Relaxed surfaces of SnSb2Te4 (R-3m)

Miller indices refer to the conventional cell with roughly a = 4.3 Å, c = 42.1 Å. A slab's termination, or an adsorbate's site, needn't be the most stable one. Unless it was free, the lattice is the bulk crystal's, which may come from another functional.

A (0001) slab (2 Sb, 1 Sn and 4 Te atoms), relaxed in r2SCAN+rVV10:
7
Lattice="4.3368 0 0 -2.1684 3.7558 0 0 0 25.3176" pbc="T T F"
Te 0 0 7.153
Sb 0 2.504 8.797
Te 2.168 1.252 10.781
Sn 0 0 12.659
Te 0 2.504 14.537
Sb 2.168 1.252 16.521
Te 0 0 18.165
